Relaxed surfaces of Al4SbAs3 (P-43m)

Miller indices refer to the conventional cell with roughly a = 5.9 Å. A slab's termination, or an adsorbate's site, needn't be the most stable one. Unless it was free, the lattice is the bulk crystal's, which may come from another functional.

A (100) slab with Al4As2Sb2 beyond the crystal's formula (20 Al, 14 As and 6 Sb atoms), relaxed in r2SCAN+rVV10:
40
Lattice="8.188 0 0 0 8.188 0 0 0 28.8603" pbc="T T F"
Sb 8.168 0.349 8.33
Sb 4.114 3.745 8.33
As 4.104 0.219 8.729
As 8.178 3.875 8.729
Al 4.092 6.129 9.087
Al 0.002 6.153 9.087
Al 6.139 0.145 10.12
Al 2.043 0.151 10.076
Al 2.051 3.943 10.076
Al 6.143 3.949 10.12
As 2.047 6.141 11.4
As 6.141 6.141 11.459
As 2.047 2.047 11.629
As 6.141 2.047 11.68
Al 0.024 6.02 12.886
Al 4.07 6.262 12.886
Al 4.071 1.97 12.984
Al 0.023 2.124 12.984
As 0.01 4.104 14.43
Sb 4.043 4.145 14.43
Sb 0.051 8.137 14.43
As 4.084 8.178 14.43
Al 6.218 4.117 15.876
Al 6.064 8.165 15.876
Al 1.926 4.118 15.974
Al 2.168 8.164 15.974
As 6.141 2.047 17.18
As 6.141 6.141 17.232
As 2.047 2.047 17.401
As 2.047 6.141 17.46
Al 4.239 2.045 18.74
Al 8.043 2.049 18.74
Al 4.245 6.137 18.785
Al 8.037 6.145 18.785
Al 2.059 4.096 19.773
Al 2.035 8.186 19.773
As 4.313 0.01 20.132
As 7.969 4.084 20.132
Sb 7.839 0.02 20.53
Sb 4.443 4.074 20.53

A (100) slab with Al2AsSb beyond the crystal's formula (10 Al, 7 As and 3 Sb atoms), relaxed in r2SCAN+rVV10:
20
Lattice="5.7898 0 0 0 5.7898 0 0 0 28.8603" pbc="T T F"
Sb 5.533 0.254 8.34
As 3.116 2.678 8.723
Al 1.495 4.299 8.651
Al 1.456 1.439 10.115
Al 4.353 4.334 10.122
As 0.028 2.898 11.541
As 2.887 5.768 11.54
Al 4.275 1.516 12.909
Al 1.515 4.276 12.951
Sb 5.773 0 14.43
As 2.91 2.895 14.43
Al 1.515 1.514 15.909
Al 4.275 4.274 15.951
As 2.887 0.022 17.32
As 0.028 2.891 17.319
Al 4.353 1.456 18.738
Al 1.456 4.351 18.745
As 3.116 3.112 20.137
Al 1.495 1.491 20.209
Sb 5.533 5.536 20.52

A (100) slab with Al2Sb2 beyond the crystal's formula (18 Al, 12 As and 6 Sb atoms), relaxed in r2SCAN+rVV10:
36
Lattice="8.188 0 0 0 8.188 0 0 0 28.8603" pbc="T T F"
Sb 4.08 4.314 8.332
Sb 0.068 7.277 8.401
As 0.035 4.611 8.674
Al 4.044 6.651 9.438
Al 6.181 4.187 9.963
Al 2.018 4.207 10.072
Al 1.921 8.049 10.266
Al 6.582 8.049 10.32
As 6.163 2.051 11.344
As 2.03 2.052 11.424
As 6.021 6.058 11.638
As 2.025 6.077 11.764
Al 4.122 1.925 12.782
Al 8.157 2.113 12.826
Al 8.108 6.028 13.035
Al 4.06 6.22 13.106
Sb 8.079 0.039 14.43
As 4.159 0.065 14.43
Sb 4.133 3.985 14.431
As 8.105 4.011 14.43
Al 1.934 4.014 15.825
Al 2.126 8.154 15.754
Al 6.207 4.063 16.034
Al 6.019 0.029 16.078
As 1.983 6.119 17.097
As 1.964 1.927 17.222
As 6.146 6.124 17.436
As 6.145 2.069 17.516
Al 3.955 2.488 18.54
Al 3.955 6.015 18.595
Al 0.113 6.112 18.788
Al 0.093 2.087 18.897
Al 2.557 8.138 19.422
As 0.517 4.129 20.186
Sb 3.183 4.162 20.46
Sb 0.22 8.174 20.528

A (100) slab with Al2As2Sb2 beyond the crystal's formula (18 Al, 14 As and 6 Sb atoms, net moment 2 μB), relaxed in r2SCAN+rVV10:
38
Lattice="5.7898 0 0 0 11.5796 0 0 0 28.8603" pbc="T T F"
Sb 0.296 0.306 8.309
As 2.675 8.541 8.625
As 3.28 3.252 8.669
Sb 5.161 5.109 8.805
Al 4.317 10.173 8.77
Al 4.449 1.576 10.076
Al 4.125 7.231 10.127
Al 1.435 10.156 10.071
Al 1.571 4.216 10.16
As 5.739 8.659 11.444
As 2.933 0.037 11.451
As 0.067 2.866 11.63
As 2.798 5.804 11.62
Al 4.285 4.29 12.937
Al 4.272 10.078 12.864
Al 1.549 1.468 12.964
Al 1.474 7.364 12.952
As 2.895 2.891 14.43
Sb 0 5.826 14.43
As 2.895 8.749 14.43
Sb 0 11.518 14.43
Al 4.241 1.468 15.897
Al 1.505 4.29 15.924
Al 4.316 7.364 15.909
Al 1.518 10.078 15.997
As 5.723 2.866 17.23
As 2.992 5.804 17.24
As 2.857 0.037 17.409
As 0.051 8.659 17.417
Al 4.219 4.216 18.7
Al 1.665 7.231 18.733
Al 1.34 1.576 18.784
Al 4.355 10.156 18.789
Sb 0.629 5.109 20.055
Al 1.473 10.173 20.09
As 2.509 3.252 20.191
As 3.115 8.541 20.236
Sb 5.494 0.306 20.551

A (100) slab with Al2As2Sb2 beyond the crystal's formula (18 Al, 14 As and 6 Sb atoms), relaxed in r2SCAN+rVV10:
38
Lattice="8.188 0 0 0 8.188 0 0 0 28.8603" pbc="T T F"
Sb 4.072 3.805 8.248
Al 4.078 6.282 8.49
Sb 0.013 7.3 8.663
As 4.095 0.362 8.768
As 0.012 4.726 8.934
Al 2.113 4.171 10.12
Al 6.073 4.166 10.066
Al 2.122 8.122 10.199
Al 6.076 8.118 10.18
As 6.198 2.083 11.429
As 2.008 2.071 11.477
As 6.059 6.106 11.628
As 2.134 6.129 11.674
Al 4.124 1.975 12.833
Al 8.176 2.17 12.899
Al 8.173 6.036 12.915
Al 4.118 6.223 13.092
Sb 8.121 0.016 14.374
As 4.162 0.068 14.43
As 0.003 4.097 14.43
Sb 4.11 4.027 14.486
Al 2.129 0.024 15.768
Al 1.942 4.079 15.945
Al 6.069 0.03 16.027
Al 6.264 4.082 15.961
As 2.012 1.965 17.232
As 2.035 6.228 17.186
As 6.177 2.104 17.432
As 6.165 6.102 17.383
Al 4.024 1.982 18.681
Al 0.077 6.207 18.741
Al 4.028 6.216 18.661
Al 0.072 1.979 18.794
As 0.632 4.106 19.927
As 4.456 0.001 20.093
Sb 3.206 4.107 20.198
Al 2.188 8.172 20.371
Sb 7.899 8.166 20.613

A (100) slab with Al2As2Sb2 beyond the crystal's formula (18 Al, 14 As and 6 Sb atoms), relaxed in r2SCAN+rVV10:
38
Lattice="8.188 0 0 0 8.188 0 0 0 28.8603" pbc="T T F"
Sb 4.08 3.756 8.281
Al 4.083 6.242 8.49
As 4.097 0.341 8.707
Sb 0.016 7.287 8.684
As 0.021 4.694 8.832
Al 2.092 4.181 10.106
Al 6.11 4.177 10.052
Al 2.138 8.126 10.179
Al 6.067 8.123 10.159
As 6.204 2.085 11.417
As 2.011 2.071 11.465
As 6.064 6.113 11.618
As 2.136 6.136 11.666
Al 4.129 1.98 12.823
Al 8.18 2.162 12.896
Al 8.176 6.041 12.916
Al 4.122 6.236 13.085
Sb 8.127 0.016 14.387
As 4.175 0.081 14.43
As 0.001 4.095 14.43
Sb 4.11 4.033 14.474
Al 2.142 0.028 15.775
Al 1.947 4.082 15.944
Al 6.074 0.035 16.038
Al 6.256 4.086 15.964
As 2.019 1.97 17.242
As 2.042 6.23 17.195
As 6.179 2.11 17.444
As 6.165 6.105 17.395
Al 4.029 1.973 18.702
Al 4.032 6.232 18.682
Al 0.083 2.016 18.808
Al 0.087 6.186 18.755
As 0.6 4.115 20.028
As 4.435 0.003 20.154
Sb 3.193 4.11 20.176
Al 2.148 8.177 20.37
Sb 7.85 8.174 20.58

A (100) slab with Al2As2Sb2 beyond the crystal's formula (18 Al, 14 As and 6 Sb atoms, net moment 2 μB), relaxed in r2SCAN+rVV10:
38
Lattice="8.188 0 0 0 8.188 0 0 0 28.8603" pbc="T T F"
Sb 4.09 3.739 8.296
Al 4.096 6.216 8.498
As 4.099 0.325 8.683
As 0.027 4.633 8.71
Sb 0.018 7.248 8.783
Al 6.159 4.18 10.032
Al 2.056 4.186 10.081
Al 2.174 8.137 10.194
Al 6.035 8.134 10.175
As 6.209 2.091 11.422
As 2.015 2.08 11.466
As 6.075 6.11 11.609
As 2.133 6.132 11.655
Al 4.132 1.988 12.823
Al 8.185 2.157 12.899
Al 8.181 6.047 12.922
Al 4.126 6.243 13.075
Sb 8.137 0.017 14.396
As 4.179 0.085 14.43
As 0.001 4.095 14.43
Sb 4.111 4.043 14.464
Al 2.149 0.032 15.785
Al 1.953 4.087 15.939
Al 6.082 0.038 16.037
Al 6.251 4.091 15.961
As 2.038 6.227 17.205
As 2.016 1.981 17.251
As 6.185 2.115 17.439
As 6.174 6.109 17.395
Al 4.04 1.941 18.686
Al 4.043 6.268 18.666
Al 0.086 2.065 18.829
Al 0.092 6.15 18.779
Sb 3.154 4.112 20.077
As 4.419 0.005 20.177
As 0.539 4.121 20.151
Al 2.122 0.002 20.363
Sb 7.833 8.184 20.564

A (100) slab with As2Sb2 beyond the crystal's formula (16 Al, 14 As and 6 Sb atoms), relaxed in r2SCAN+rVV10:
36
Lattice="8.188 0 0 0 8.188 0 0 0 25.8596" pbc="T T F"
Sb 0.091 0.764 6.889
As 0.339 3.459 7.083
As 4.07 0.432 7.356
Sb 4.358 2.921 7.82
Al 6.259 0.139 8.52
Al 6.717 3.92 8.59
Al 1.984 0.144 8.689
Al 2.006 3.822 8.846
As 6.206 6.09 9.727
As 2.063 6.097 9.903
As 6.09 1.992 10.178
As 1.963 1.947 10.409
Al 4.179 6.17 11.23
Al 8.153 6.03 11.275
Al 4.086 1.933 11.608
Al 8.087 2.165 11.671
Sb 4.169 4.169 12.928
As 4.216 8.053 12.882
Sb 8.066 8.059 12.932
As 8.053 4.214 12.977
Al 1.934 4.083 14.249
Al 2.171 8.083 14.194
Al 6.169 4.18 14.629
Al 6.034 8.155 14.583
As 1.946 1.962 15.449
As 1.995 6.082 15.688
As 6.099 2.065 15.955
As 6.09 6.208 16.131
Al 3.822 2.01 17.009
Al 0.145 1.99 17.173
Al 0.137 6.255 17.34
Al 3.925 6.725 17.274
Sb 2.922 4.365 18.032
As 0.433 4.073 18.512
As 3.456 0.348 18.776
Sb 0.762 0.092 18.967

A (100) slab with Al2As3Sb3 beyond the crystal's formula (14 Al, 12 As and 6 Sb atoms), relaxed in r2SCAN+rVV10:
32
Lattice="5.7898 0 0 0 11.5796 0 0 0 25.8596" pbc="T T F"
Sb 0.392 0.715 6.911
As 2.272 2.655 7.248
Sb 4.871 6.451 8.37
Al 4.133 1.545 8.577
Al 1.166 4.261 8.829
Al 1.045 10.58 8.795
As 0.056 8.517 9.885
As 2.939 5.582 10.044
As 2.963 11.421 10.023
As 5.64 2.738 10.207
Al 1.499 1.326 11.426
Al 1.572 7.204 11.351
Al 4.273 9.839 11.383
Al 4.253 4.152 11.559
As 2.895 2.692 12.93
Sb 0 5.768 12.93
As 2.895 8.524 12.93
Sb 0 11.329 12.93
Al 1.537 4.152 14.301
Al 4.291 1.326 14.433
Al 4.218 7.204 14.509
Al 1.516 9.839 14.477
As 0.15 2.738 15.652
As 2.851 5.582 15.816
As 2.827 11.421 15.837
As 5.734 8.517 15.975
Al 4.623 4.261 17.03
Al 4.745 10.58 17.064
Al 1.657 1.545 17.283
Sb 0.919 6.451 17.49
As 3.517 2.655 18.612
Sb 5.398 0.715 18.948

A (100) slab (16 Al, 12 As and 4 Sb atoms), relaxed in r2SCAN+rVV10:
32
Lattice="5.7898 0 0 0 11.5796 0 0 0 28.6486" pbc="T T F"
As 3.042 0.112 8.514
As 5.626 8.588 8.487
Al 1.141 10.436 9.062
Al 4.181 9.983 9.928
Al 2.131 1.258 10.436
Al 0.994 7.589 10.406
Sb 5.575 5.457 11.136
Sb 5.777 0.009 11.434
As 3.091 3.131 11.449
As 2.891 8.653 11.538
Al 1.453 4.307 12.872
Al 4.361 7.085 12.857
Al 4.218 1.618 12.961
Al 1.485 10.04 13.019
As 2.895 -0.001 14.324
As 0 2.897 14.324
As 2.895 5.743 14.324
As 0 8.562 14.324
Al 4.305 10.04 15.63
Al 1.572 1.618 15.688
Al 4.337 4.307 15.776
Al 1.429 7.085 15.791
As 2.899 8.653 17.11
Sb 0.012 0.009 17.215
As 2.698 3.131 17.199
Sb 0.214 5.457 17.513
Al 3.658 1.258 18.212
Al 4.796 7.589 18.243
Al 1.609 9.983 18.72
Al 4.648 10.436 19.586
As 2.748 0.112 20.135
As 0.163 8.588 20.162

A (100) slab with Al4Sb2 beyond the crystal's formula (20 Al, 12 As and 6 Sb atoms, net moment 1.3 μB), relaxed in r2SCAN+rVV10:
38
Lattice="5.7898 0 0 0 11.5796 0 0 0 28.8603" pbc="T T F"
Al 0.842 7.756 7.799
Al 4.948 9.614 7.799
Sb 0.237 0.379 8.268
Sb 5.553 5.411 8.268
As 2.895 8.685 8.761
Al 4.396 7.158 10.009
Al 1.394 10.212 10.009
Al 4.729 1.045 10.385
Al 1.061 4.745 10.385
As 2.916 5.812 11.537
As 0 8.685 11.455
As 2.873 11.558 11.537
As 0 2.895 11.599
Al 1.503 7.344 12.902
Al 4.287 10.026 12.902
Al 1.531 1.498 12.961
Al 4.259 4.292 12.961
As 2.895 2.895 14.43
Sb 0 5.829 14.43
As 2.895 8.685 14.43
Sb 0 11.541 14.43
Al 4.259 1.498 15.899
Al 1.531 4.292 15.899
Al 4.287 7.344 15.959
Al 1.503 10.026 15.959
As 0 2.895 17.262
As 2.873 5.812 17.323
As 2.916 11.558 17.323
As 0 8.685 17.406
Al 1.061 1.045 18.475
Al 4.729 4.745 18.475
Al 1.394 7.158 18.851
Al 4.396 10.212 18.851
As 2.895 8.685 20.1
Sb 5.553 0.379 20.593
Sb 0.237 5.411 20.593
Al 4.948 7.756 21.061
Al 0.842 9.614 21.061

A (100) slab with Al4Sb2 beyond the crystal's formula (20 Al, 12 As and 6 Sb atoms), relaxed in r2SCAN+rVV10:
38
Lattice="8.188 0 0 0 8.188 0 0 0 28.8603" pbc="T T F"
Sb 0.015 7.997 8.205
Sb 4.118 3.763 8.362
As 0.034 4.418 8.734
Al 4.12 1.246 9.151
Al 0.032 2.157 9.163
Al 2.097 4.17 10.082
Al 6.15 4.168 10.067
Al 1.953 8.146 10.083
Al 6.284 8.149 10.102
As 1.992 2.067 11.513
As 6.252 2.082 11.515
As 2.111 6.181 11.543
As 6.135 6.164 11.542
Al 4.125 1.971 12.875
Al 0.028 6.075 12.889
Al 4.125 6.292 12.938
Al 0.028 2.148 13.026
As 4.148 0.054 14.43
As 0.053 4.147 14.43
Sb 4.078 4.112 14.38
Sb 0.018 8.172 14.48
Al 6.242 4.122 15.834
Al 2.198 0.031 15.922
Al 6.065 0.031 15.985
Al 1.981 4.122 15.971
As 2.07 2.041 17.318
As 6.176 2.158 17.346
As 6.161 6.086 17.347
As 2.087 6.205 17.317
Al 0.074 2.056 18.793
Al 4.055 2.19 18.758
Al 4.052 6.047 18.777
Al 0.076 6.191 18.778
Al 5.34 0.026 19.71
Al 6.251 4.126 19.697
As 0.324 4.128 20.126
Sb 7.857 0.024 20.498
Sb 3.903 4.109 20.655

A (100) slab with Al4Sb2 beyond the crystal's formula (20 Al, 12 As and 6 Sb atoms), relaxed in r2SCAN+rVV10:
38
Lattice="8.188 0 0 0 8.188 0 0 0 28.8603" pbc="T T F"
Sb 0.008 7.896 8.223
Sb 4.122 3.773 8.318
Al 0.029 2.197 8.61
As 0.026 4.476 8.713
Al 4.116 1.266 9.156
Al 1.954 0.013 10.103
Al 6.273 0.018 10.128
Al 2.11 4.117 10.065
Al 6.132 4.116 10.068
As 2.027 2.078 11.544
As 2.104 6.169 11.491
As 6.138 6.16 11.507
As 6.216 2.091 11.563
Al 4.116 1.978 12.917
Al 0.035 6.072 12.872
Al 4.115 6.283 12.915
Al 0.035 2.155 13.013
As 4.128 0.034 14.43
Sb 4.077 4.13 14.405
As 0.057 4.151 14.43
Sb 0.036 8.171 14.455
Al 6.249 4.129 15.847
Al 2.189 0.021 15.945
Al 6.072 0.022 15.943
Al 1.978 4.129 15.989
As 6.185 2.122 17.297
As 6.172 6.121 17.316
As 2.066 2.044 17.353
As 2.075 6.198 17.369
Al 4.112 2.179 18.732
Al 0.022 2.038 18.792
Al 4.107 6.048 18.757
Al 0.023 6.204 18.795
Al 5.36 0.022 19.704
As 0.382 4.12 20.147
Al 6.291 4.123 20.25
Sb 7.867 0.028 20.542
Sb 3.802 4.102 20.637

A (100) slab with Al2As2 beyond the crystal's formula (10 Al, 8 As and 2 Sb atoms), relaxed in r2SCAN+rVV10:
20
Lattice="5.7898 0 0 0 5.7898 0 0 0 28.6486" pbc="T T F"
As 2.708 0.171 8.435
As 0.14 2.743 8.435
Al 4.526 4.559 8.687
Al 4.213 1.572 9.888
Al 1.537 4.247 9.894
Sb 5.752 0 11.376
As 2.876 2.906 11.486
Al 1.467 1.504 12.923
Al 4.267 4.304 12.94
As 2.85 0 14.324
As 5.76 2.895 14.324
Al 4.267 1.486 15.709
Al 1.467 4.286 15.726
As 2.876 2.884 17.163
Sb 5.752 0 17.272
Al 1.537 1.543 18.755
Al 4.213 4.218 18.76
Al 4.526 1.231 19.962
As 0.14 3.046 20.214
As 2.708 5.619 20.214

A (100) slab with Al2As4Sb2 beyond the crystal's formula (18 Al, 16 As and 6 Sb atoms), relaxed in r2SCAN+rVV10:
40
Lattice="5.7898 0 0 0 11.5796 0 0 0 31.6493" pbc="T T F"
As 2.249 1.342 8.777
Al 3.61 10.894 9.452
Sb 5.081 4.937 9.676
As 2.852 8.658 9.897
Sb 0.258 0.117 10.084
As 3.137 3.025 10.459
Al 4.25 7.066 11.268
Al 1.216 4.272 11.509
Al 1.531 9.88 11.544
Al 4.462 1.457 11.791
As 2.796 5.742 12.831
As 5.738 8.472 12.802
As 2.914 11.456 12.944
As 0.073 2.848 13.157
Al 4.224 4.277 14.317
Al 1.484 7.223 14.289
Al 4.305 9.889 14.269
Al 1.556 1.372 14.416
As 2.895 2.847 15.825
Sb 0 5.748 15.825
As 2.895 8.572 15.825
Sb 0 11.379 15.825
Al 4.234 1.372 17.234
Al 1.566 4.277 17.333
Al 4.306 7.223 17.361
Al 1.485 9.889 17.38
As 5.717 2.848 18.492
As 2.876 11.456 18.706
As 2.994 5.742 18.819
As 0.052 8.472 18.847
Al 1.328 1.457 19.858
Al 4.574 4.272 20.14
Al 4.259 9.88 20.106
Al 1.539 7.066 20.382
As 2.652 3.025 21.19
Sb 5.532 0.117 21.565
As 2.938 8.658 21.752
Sb 0.708 4.937 21.973
Al 2.18 10.894 22.198
As 3.541 1.342 22.872
